Relaxed structures: Ni2SnSb

Biaxial strain was applied to Ni2SnSb in the (11-20) plane. Positive strain is tensile. Indices refer to the conventional cell of the ordered crystal (P-6m2). The atoms and the rest of the lattice relaxed, so that the only stress is the imposed one.

Ni2SnSb (P-6m2), relaxed in PBEsol (VASP):
{"group": "P-6m2", "cell": {"a": 3.919, "c": 5.031}, "sites": [["Ni", "2i", "2/3", "1/3", 0.2527], ["Sb", "1d", "1/3", "2/3", 0.5], ["Sn", "1a", 0, 0, 0]]}

Ni2SnSb (P-6m2), relaxed in LAK (VASP):
{"group": "P-6m2", "cell": {"a": 4.008, "c": 5.152}, "sites": [["Ni", "2i", "2/3", "1/3", 0.2517], ["Sb", "1d", "1/3", "2/3", 0.5], ["Sn", "1a", 0, 0, 0]]}

Ni2SnSb (P-6m2), relaxed in MS1 (VASP):
{"group": "P-6m2", "cell": {"a": 3.923, "c": 5.011}, "sites": [["Ni", "2i", "2/3", "1/3", 0.2532], ["Sb", "1d", "1/3", "2/3", 0.5], ["Sn", "1a", 0, 0, 0]]}

Ni2SnSb (P-6m2), +0.75% biaxial strain in the (11-20) plane, relaxed in r2SCAN (VASP):
{"group": "Amm2", "cell": {"a": 5.104, "b": 3.907, "c": 6.87}, "sites": [["Ni", "4c", 0.2531, 0, 0.9999], ["Sb", "2b", 0.5, 0, 0.3316], ["Sn", "2a", 0, 0, 0.6685]]}

Ni2SnSb (P-6m2), +0.75% biaxial strain in the (11-20) plane, relaxed in PBEsol (VASP):
{"group": "Amm2", "cell": {"a": 5.069, "b": 3.888, "c": 6.838}, "sites": [["Ni", "4c", 0.2528, 0, 0], ["Sb", "2b", 0.5, 0, 0.3315], ["Sn", "2a", 0, 0, 0.6685]]}

Ni2SnSb (P-6m2), +0.75% biaxial strain in the (11-20) plane, relaxed in LAK (VASP):
{"group": "Amm2", "cell": {"a": 5.191, "b": 3.979, "c": 6.995}, "sites": [["Ni", "4c", 0.2518, 0, 0.9999], ["Sb", "2b", 0.5, 0, 0.3315], ["Sn", "2a", 0, 0, 0.6686]]}

Ni2SnSb (P-6m2), +0.75% biaxial strain in the (11-20) plane, relaxed in MS1 (VASP):
{"group": "Amm2", "cell": {"a": 5.049, "b": 3.893, "c": 6.845}, "sites": [["Ni", "4c", 0.253, 0, 0], ["Sb", "2b", 0.5, 0, 0.3317], ["Sn", "2a", 0, 0, 0.6682]]}

Ni2SnSb (P-6m2), +1.5% biaxial strain in the (11-20) plane, relaxed in r2SCAN (VASP):
{"group": "Amm2", "cell": {"a": 5.142, "b": 3.876, "c": 6.921}, "sites": [["Ni", "4c", 0.2532, 0, 0.9999], ["Sb", "2b", 0.5, 0, 0.3298], ["Sn", "2a", 0, 0, 0.6704]]}

Ni2SnSb (P-6m2), +1.5% biaxial strain in the (11-20) plane, relaxed in PBEsol (VASP):
{"group": "Amm2", "cell": {"a": 5.106, "b": 3.856, "c": 6.889}, "sites": [["Ni", "4c", 0.253, 0, 0.9999], ["Sb", "2b", 0.5, 0, 0.3297], ["Sn", "2a", 0, 0, 0.6705]]}

Ni2SnSb (P-6m2), +1.5% biaxial strain in the (11-20) plane, relaxed in LAK (VASP):
{"group": "Amm2", "cell": {"a": 5.229, "b": 3.948, "c": 7.047}, "sites": [["Ni", "4c", 0.2521, 0, 0.9998], ["Sb", "2b", 0.5, 0, 0.3296], ["Sn", "2a", 0, 0, 0.6707]]}

Ni2SnSb (P-6m2), +1.5% biaxial strain in the (11-20) plane, relaxed in MS1 (VASP):
{"group": "Amm2", "cell": {"a": 5.087, "b": 3.862, "c": 6.896}, "sites": [["Ni", "4c", 0.2527, 0, 0], ["Sb", "2b", 0.5, 0, 0.3299], ["Sn", "2a", 0, 0, 0.6702]]}

Ni2SnSb (P-6m2), +2.25% biaxial strain in the (11-20) plane, relaxed in r2SCAN (VASP):
{"group": "Amm2", "cell": {"a": 5.18, "b": 3.845, "c": 6.972}, "sites": [["Ni", "4c", 0.2534, 0, 0.9998], ["Sb", "2b", 0.5, 0, 0.3279], ["Sn", "2a", 0, 0, 0.6724]]}

Ni2SnSb (P-6m2), +2.25% biaxial strain in the (11-20) plane, relaxed in PBEsol (VASP):
{"group": "Amm2", "cell": {"a": 5.144, "b": 3.824, "c": 6.94}, "sites": [["Ni", "4c", 0.2531, 0, 0.9999], ["Sb", "2b", 0.5, 0, 0.3278], ["Sn", "2a", 0, 0, 0.6725]]}

Ni2SnSb (P-6m2), +2.25% biaxial strain in the (11-20) plane, relaxed in LAK (VASP):
{"group": "Amm2", "cell": {"a": 5.268, "b": 3.917, "c": 7.099}, "sites": [["Ni", "4c", 0.2525, 0, 0.9997], ["Sb", "2b", 0.5, 0, 0.3277], ["Sn", "2a", 0, 0, 0.6729]]}

Ni2SnSb (P-6m2), +2.25% biaxial strain in the (11-20) plane, relaxed in MS1 (VASP):
{"group": "Amm2", "cell": {"a": 5.124, "b": 3.829, "c": 6.947}, "sites": [["Ni", "4c", 0.2526, 0, 0.9999], ["Sb", "2b", 0.5, 0, 0.3282], ["Sn", "2a", 0, 0, 0.672]]}

Ni2SnSb (P-6m2), +2.25% biaxial strain in the (11-20) plane, other dimensions held, relaxed in r2SCAN (VASP):
{"group": "Amm2", "cell": {"a": 5.18, "b": 3.937, "c": 6.972}, "sites": [["Ni", "4c", 0.2535, 0, 0.9999], ["Sb", "2b", 0.5, 0, 0.3309], ["Sn", "2a", 0, 0, 0.6693]]}

Ni2SnSb (P-6m2), +2.25% biaxial strain in the (11-20) plane, other dimensions held, relaxed in PBEsol (VASP):
{"group": "Amm2", "cell": {"a": 5.144, "b": 3.919, "c": 6.94}, "sites": [["Ni", "4c", 0.253, 0, 0.9999], ["Sb", "2b", 0.5, 0, 0.3309], ["Sn", "2a", 0, 0, 0.6693]]}

Ni2SnSb (P-6m2), +2.25% biaxial strain in the (11-20) plane, other dimensions held, relaxed in LAK (VASP):
{"group": "Amm2", "cell": {"a": 5.268, "b": 4.008, "c": 7.099}, "sites": [["Ni", "4c", 0.2527, 0, 0.9998], ["Sb", "2b", 0.5, 0, 0.3307], ["Sn", "2a", 0, 0, 0.6696]]}

Ni2SnSb (P-6m2), +2.25% biaxial strain in the (11-20) plane, other dimensions held, relaxed in MS1 (VASP):
{"group": "Amm2", "cell": {"a": 5.124, "b": 3.923, "c": 6.947}, "sites": [["Ni", "4c", 0.2523, 0, 0.9999], ["Sb", "2b", 0.5, 0, 0.331], ["Sn", "2a", 0, 0, 0.6693]]}
